Relaxed structures: PdTl2F6

Films of PdTl2F6 with (110) faces were cut to different thicknesses. Each has the bulk's composition, and bare surfaces. Indices refer to the conventional cell of the ordered crystal (Fm-3m). The in-plane lattice was held at the bulk's, and all atoms relaxed.

PdTl2F6 (Fm-3m), relaxed in HSE06:
{"group": "Fm-3m", "cell": {"a": 8.793}, "sites": [["F", "24e", 0, 0, 0.2164], ["Pd", "4a", 0, 0, 0], ["Tl", "8c", 0.25, 0.25, 0.25]]}

The (110) surface of PdTl2F6 (Fm-3m), 6.0 Å film, relaxed in HSE06:
18
Lattice="6.2187 0 0 0 8.7946 0 0 0 18.7268" pbc="T T F"
F 1.713 4.397 6.742
F 4.505 4.397 6.742
Tl 0 2.373 7.846
Tl 0 6.421 7.846
Pd 3.109 4.397 8.029
F 3.109 2.494 8.066
F 3.109 6.301 8.066
F 1.371 0 9.368
F 4.848 0 9.368
F 1.738 4.397 9.359
F 4.481 4.397 9.359
Pd 0 0 10.698
F 0 1.904 10.661
F 0 6.891 10.661
Tl 3.109 2.024 10.881
Tl 3.109 6.771 10.881
F 1.396 0 11.985
F 4.823 0 11.985

The (110) surface of PdTl2F6 (Fm-3m), 6.0 Å film, relaxed in PBEsol:
18
Lattice="6.0317 0 0 0 8.5302 0 0 0 18.7268" pbc="T T F"
F 1.61 4.265 6.71
F 4.422 4.265 6.71
Tl 0 2.298 7.909
Tl 0 6.233 7.909
F 3.016 2.347 8.04
Pd 3.016 4.265 8.003
F 3.016 6.183 8.04
F 1.625 4.265 9.338
F 4.407 4.265 9.338
F 1.391 0 9.389
F 4.641 0 9.389
Pd 0 0 10.724
F 0 1.918 10.687
F 0 6.613 10.687
Tl 3.016 1.968 10.818
Tl 3.016 6.563 10.818
F 1.406 0 12.016
F 4.626 0 12.016

The (110) surface of PdTl2F6 (Fm-3m), 6.0 Å film, relaxed in r2SCAN:
18
Lattice="6.0426 0 0 0 8.5455 0 0 0 18.7268" pbc="T T F"
F 1.616 4.273 6.707
F 4.427 4.273 6.707
Tl 0 2.274 7.881
Tl 0 6.271 7.881
F 3.021 2.354 8.043
Pd 3.021 4.273 8
F 3.021 6.192 8.043
F 1.625 4.273 9.331
F 4.418 4.273 9.331
F 1.397 0 9.395
F 4.646 0 9.395
Pd 0 0 10.727
F 0 1.919 10.684
F 0 6.627 10.684
Tl 3.021 1.998 10.846
Tl 3.021 6.547 10.846
F 1.405 0 12.02
F 4.637 0 12.02

The (110) surface of PdTl2F6 (Fm-3m), 9.0 Å film, relaxed in HSE06:
27
Lattice="6.2187 0 0 0 8.7946 0 0 0 21.7426" pbc="T T F"
F 1.702 4.397 6.599
F 4.516 4.397 6.599
Tl 0 2.384 7.845
Tl 0 6.41 7.845
F 3.109 2.495 7.906
Pd 3.109 4.397 7.87
F 3.109 6.3 7.906
F 1.726 4.397 9.195
F 4.493 4.397 9.195
F 1.341 0 9.522
F 4.878 0 9.522
Pd 0 0 10.871
F 0 1.905 10.871
Tl 3.109 2.152 10.871
Tl 3.109 6.643 10.871
F 0 6.89 10.871
F 1.341 0 12.22
F 4.878 0 12.22
F 1.726 4.397 12.547
F 4.493 4.397 12.547
F 3.109 2.495 13.837
F 3.109 6.3 13.837
Tl 0 2.384 13.898
Pd 3.109 4.397 13.873
Tl 0 6.41 13.898
F 1.702 4.397 15.143
F 4.516 4.397 15.143

The (110) surface of PdTl2F6 (Fm-3m), 9.0 Å film, relaxed in PBEsol:
27
Lattice="6.0317 0 0 0 8.5302 0 0 0 21.7426" pbc="T T F"
F 1.599 4.265 6.659
F 4.433 4.265 6.659
Tl 0 2.293 7.931
Pd 3.016 4.265 7.938
Tl 0 6.237 7.931
F 3.016 2.349 7.971
F 3.016 6.181 7.971
F 1.619 4.265 9.271
F 4.413 4.265 9.271
F 1.352 0 9.513
F 4.68 0 9.513
Pd 0 0 10.871
F 0 1.919 10.871
Tl 3.016 2.093 10.871
Tl 3.016 6.437 10.871
F 0 6.611 10.871
F 1.352 0 12.229
F 4.68 0 12.229
F 1.619 4.265 12.472
F 4.413 4.265 12.472
Tl 0 2.293 13.811
F 3.016 2.349 13.771
Pd 3.016 4.265 13.805
Tl 0 6.237 13.811
F 3.016 6.181 13.771
F 1.599 4.265 15.083
F 4.433 4.265 15.083

The (110) surface of PdTl2F6 (Fm-3m), 9.0 Å film, relaxed in r2SCAN:
27
Lattice="6.0426 0 0 0 8.5455 0 0 0 21.7426" pbc="T T F"
F 1.606 4.273 6.641
F 4.437 4.273 6.641
Tl 0 2.285 7.908
Pd 3.021 4.273 7.921
Tl 0 6.26 7.908
F 3.021 2.355 7.956
F 3.021 6.19 7.956
F 1.621 4.273 9.256
F 4.422 4.273 9.256
F 1.354 0 9.513
F 4.688 0 9.513
Pd 0 0 10.871
F 0 1.921 10.871
Tl 3.021 2.106 10.871
Tl 3.021 6.439 10.871
F 0 6.625 10.871
F 1.354 0 12.229
F 4.688 0 12.229
F 1.621 4.273 12.487
F 4.422 4.273 12.487
Tl 0 2.285 13.835
F 3.021 2.355 13.786
Pd 3.021 4.273 13.822
F 3.021 6.19 13.786
Tl 0 6.26 13.835
F 1.606 4.273 15.102
F 4.437 4.273 15.102

The (110) surface of PdTl2F6 (Fm-3m), 12.1 Å film, relaxed in HSE06:
36
Lattice="6.2187 0 0 0 8.7946 0 0 0 24.7585" pbc="T T F"
F 1.707 4.397 6.588
F 4.511 4.397 6.588
Tl 0 2.379 7.774
Tl 0 6.416 7.774
F 3.109 2.495 7.904
Pd 3.109 4.397 7.865
F 3.109 6.3 7.904
F 1.733 4.397 9.196
F 4.486 4.397 9.196
F 1.344 0 9.374
F 4.874 0 9.374
Pd 0 0 10.716
F 0 1.904 10.71
F 0 6.891 10.71
Tl 3.109 2.176 10.848
Tl 3.109 6.619 10.848
F 1.348 0 12.063
F 4.871 0 12.063
F 1.762 4.397 12.696
F 4.457 4.397 12.696
Tl 0 2.221 13.91
Tl 0 6.573 13.91
F 3.109 2.493 14.048
Pd 3.109 4.397 14.042
F 3.109 6.301 14.048
F 1.765 4.397 15.385
F 4.454 4.397 15.385
F 1.376 0 15.562
F 4.843 0 15.562
Pd 0 0 16.893
F 0 1.902 16.854
F 0 6.892 16.854
Tl 3.109 2.019 16.984
Tl 3.109 6.776 16.984
F 1.402 0 18.171
F 4.817 0 18.171

The (110) surface of PdTl2F6 (Fm-3m), 12.1 Å film, relaxed in PBEsol:
36
Lattice="6.0317 0 0 0 8.5302 0 0 0 24.7585" pbc="T T F"
F 1.604 4.265 6.681
F 4.427 4.265 6.681
Tl 0 2.297 7.924
Tl 0 6.234 7.924
F 3.016 2.349 8.004
Pd 3.016 4.265 7.966
F 3.016 6.182 8.004
F 1.624 4.265 9.303
F 4.408 4.265 9.303
F 1.357 0 9.457
F 4.674 0 9.457
Pd 0 0 10.807
F 0 1.918 10.802
F 0 6.612 10.802
Tl 3.016 2.112 10.89
Tl 3.016 6.418 10.89
F 1.356 0 12.165
F 4.676 0 12.165
F 1.66 4.265 12.593
F 4.371 4.265 12.593
Tl 0 2.153 13.869
Tl 0 6.377 13.869
F 3.016 2.347 13.956
Pd 3.016 4.265 13.951
F 3.016 6.183 13.956
F 1.659 4.265 15.302
F 4.373 4.265 15.302
F 1.392 0 15.455
F 4.639 0 15.455
Pd 0 0 16.793
F 0 1.916 16.754
Tl 3.016 1.968 16.835
F 0 6.614 16.754
Tl 3.016 6.562 16.835
F 1.412 0 18.078
F 4.62 0 18.078

The (110) surface of PdTl2F6 (Fm-3m), 12.1 Å film, relaxed in r2SCAN:
36
Lattice="6.0426 0 0 0 8.5455 0 0 0 24.7585" pbc="T T F"
F 1.61 4.273 6.664
F 4.432 4.273 6.664
Tl 0 2.277 7.894
Pd 3.021 4.273 7.949
Tl 0 6.269 7.894
F 3.021 2.355 7.989
F 3.021 6.19 7.989
F 1.625 4.273 9.286
F 4.418 4.273 9.286
F 1.36 0 9.456
F 4.683 0 9.456
Pd 0 0 10.806
F 0 1.92 10.795
F 0 6.626 10.795
Tl 3.021 2.125 10.889
Tl 3.021 6.421 10.889
F 1.356 0 12.166
F 4.687 0 12.166
F 1.666 4.273 12.593
F 4.377 4.273 12.593
Tl 0 2.148 13.87
Tl 0 6.397 13.87
F 3.021 2.353 13.964
Pd 3.021 4.273 13.953
F 3.021 6.193 13.964
F 1.662 4.273 15.302
F 4.381 4.273 15.302
F 1.396 0 15.472
F 4.646 0 15.472
Pd 0 0 16.809
F 0 1.917 16.769
F 0 6.628 16.769
Tl 3.021 1.996 16.864
Tl 3.021 6.55 16.864
F 1.411 0 18.094
F 4.631 0 18.094
